Relaxed surfaces of CdHf2Rh3 (P-3m1)

Miller indices refer to the conventional cell with roughly a = 4.6 Å, c = 5.6 Å. A slab's termination, or an adsorbate's site, needn't be the most stable one. Unless it was free, the lattice is the bulk crystal's, which may come from another functional.

A (0001) slab (2 Cd, 4 Hf and 6 Rh atoms), relaxed in r2SCAN with the first 6 atoms held:
12
Lattice="4.5492 0 0 -2.2746 3.9397 0 0 0 25.1025" pbc="T T F"
Cd 0 0 6.22
Rh 2.275 1.313 7.467
Hf 0 2.626 7.974
Rh 0 0 9.051
Hf 2.275 1.313 10.081
Rh 0 2.626 10.751
Cd 0 0 11.854
Rh 2.275 1.313 12.924
Hf 0 2.626 13.615
Rh 0 0 14.674
Hf 2.275 1.313 15.616
Rh 0 2.626 16.12

A (0001) slab (2 Cd, 4 Hf and 6 Rh atoms), relaxed in r2SCAN with the first 6 atoms held:
12
Lattice="4.5492 0 0 -2.2746 3.9397 0 0 0 25.1025" pbc="T T F"
Rh 0 2.626 6.47
Hf 2.275 1.313 6.972
Rh 0 0 7.92
Hf 0 2.626 8.977
Rh 2.275 1.313 9.652
Cd 0 0 10.751
Rh 0 2.626 11.845
Hf 2.275 1.313 12.549
Rh 0 0 13.505
Hf 0 2.626 14.628
Rh 2.275 1.313 15.136
Cd 0 0 16.364

A (0001) slab with H2O added as an adsorbate (6 Cd, 2 H, 12 Hf, 1 O and 18 Rh atoms), relaxed in r2SCAN with the first 18 atoms held:
39
Lattice="0 7.8795 0 -6.8238 3.9397 0 0 0 25.1025" pbc="T T F"
Cd 0 0 6.22
Cd -2.275 3.94 6.22
Cd -4.549 7.879 6.22
Rh -2.275 1.313 7.467
Rh -4.549 5.253 7.467
Rh 0 5.253 7.467
Hf -4.549 2.626 7.974
Hf 0 2.626 7.974
Hf -2.275 6.566 7.974
Rh 0 0 9.051
Rh -2.275 3.94 9.051
Rh -4.549 7.879 9.051
Hf -2.275 1.313 10.081
Hf -4.549 5.253 10.081
Hf 0 5.253 10.081
Rh -4.549 2.626 10.751
Rh 0 2.626 10.751
Rh -2.275 6.566 10.751
Cd -2.275 3.939 11.859
Cd -4.549 7.876 11.855
Cd 0 7.878 11.859
Rh -4.549 5.253 12.922
Rh -6.823 9.188 12.916
Rh -2.275 9.188 12.915
Hf -4.549 2.631 13.612
Hf -6.823 6.559 13.619
Hf -2.276 6.559 13.621
Rh -6.779 3.955 14.688
Rh -2.319 3.956 14.688
Rh -4.55 7.825 14.677
Hf -0.006 5.243 15.607
Hf -2.267 9.18 15.606
Hf -4.549 5.259 15.716
Rh -0.057 2.649 16.116
Rh -2.217 6.588 16.12
Rh -4.547 10.393 16.097
O -4.579 4.928 18.013
H -5.357 4.369 18.178
H -3.802 4.384 18.222

A (0001) slab with NH3 added as an adsorbate (6 Cd, 3 H, 12 Hf, 1 N and 18 Rh atoms), relaxed in r2SCAN with the first 18 atoms held:
40
Lattice="0 7.8795 0 -6.8238 3.9397 0 0 0 25.1025" pbc="T T F"
Cd 0 0 6.22
Cd -2.275 3.94 6.22
Cd -4.549 7.879 6.22
Rh -2.275 1.313 7.467
Rh -4.549 5.253 7.467
Rh 0 5.253 7.467
Hf -4.549 2.626 7.974
Hf 0 2.626 7.974
Hf -2.275 6.566 7.974
Rh 0 0 9.051
Rh -2.275 3.94 9.051
Rh -4.549 7.879 9.051
Hf -2.275 1.313 10.081
Hf -4.549 5.253 10.081
Hf 0 5.253 10.081
Rh -4.549 2.626 10.751
Rh 0 2.626 10.751
Rh -2.275 6.566 10.751
Cd 0 0 11.858
Cd -2.275 3.94 11.858
Cd -4.549 7.88 11.858
Rh -2.275 1.313 12.914
Rh -4.549 5.253 12.914
Rh 0 5.253 12.914
Hf -4.549 2.634 13.618
Hf -6.818 6.563 13.618
Hf -2.281 6.563 13.618
Rh -6.776 3.967 14.685
Rh -2.323 3.968 14.685
Rh -4.549 7.824 14.685
Hf -2.275 1.313 15.602
Hf 0 5.253 15.603
Hf -4.549 5.253 15.744
Rh -0.072 2.668 16.11
Rh -2.202 6.608 16.11
Rh -4.549 10.422 16.11
N -4.549 5.253 18.099
H -5.369 4.765 18.451
H -3.717 4.787 18.451
H -4.562 6.207 18.451

A (0001) slab with NH3 added as an adsorbate (6 Cd, 3 H, 12 Hf, 1 N and 18 Rh atoms), relaxed in r2SCAN with the first 18 atoms held:
40
Lattice="0 7.8795 0 -6.8238 3.9397 0 0 0 25.1025" pbc="T T F"
Cd 0 0 6.22
Cd -2.275 3.94 6.22
Cd -4.549 7.879 6.22
Rh -2.275 1.313 7.467
Rh -4.549 5.253 7.467
Rh 0 5.253 7.467
Hf -4.549 2.626 7.974
Hf 0 2.626 7.974
Hf -2.275 6.566 7.974
Rh 0 0 9.051
Rh -2.275 3.94 9.051
Rh -4.549 7.879 9.051
Hf -2.275 1.313 10.081
Hf -4.549 5.253 10.081
Hf 0 5.253 10.081
Rh -4.549 2.626 10.751
Rh 0 2.626 10.751
Rh -2.275 6.566 10.751
Cd -2.273 3.94 11.854
Cd -4.549 7.873 11.852
Cd -0.001 7.879 11.855
Rh -4.548 5.247 12.933
Rh -6.816 9.191 12.927
Rh -2.282 9.191 12.927
Hf -0.006 2.62 13.626
Hf -2.267 6.562 13.626
Hf -4.549 10.5 13.608
Rh -2.279 3.927 14.669
Rh -4.548 7.88 14.663
Rh -6.819 11.807 14.67
Hf -4.547 5.212 15.611
Hf -6.788 9.2 15.632
Hf -2.312 9.203 15.635
Rh -6.817 6.548 16.119
Rh -2.277 6.55 16.119
Rh -4.55 10.453 16.266
N -4.628 3.077 18.494
H -5.465 3.61 18.695
H -3.822 3.622 18.776
H -4.648 10.109 19.047
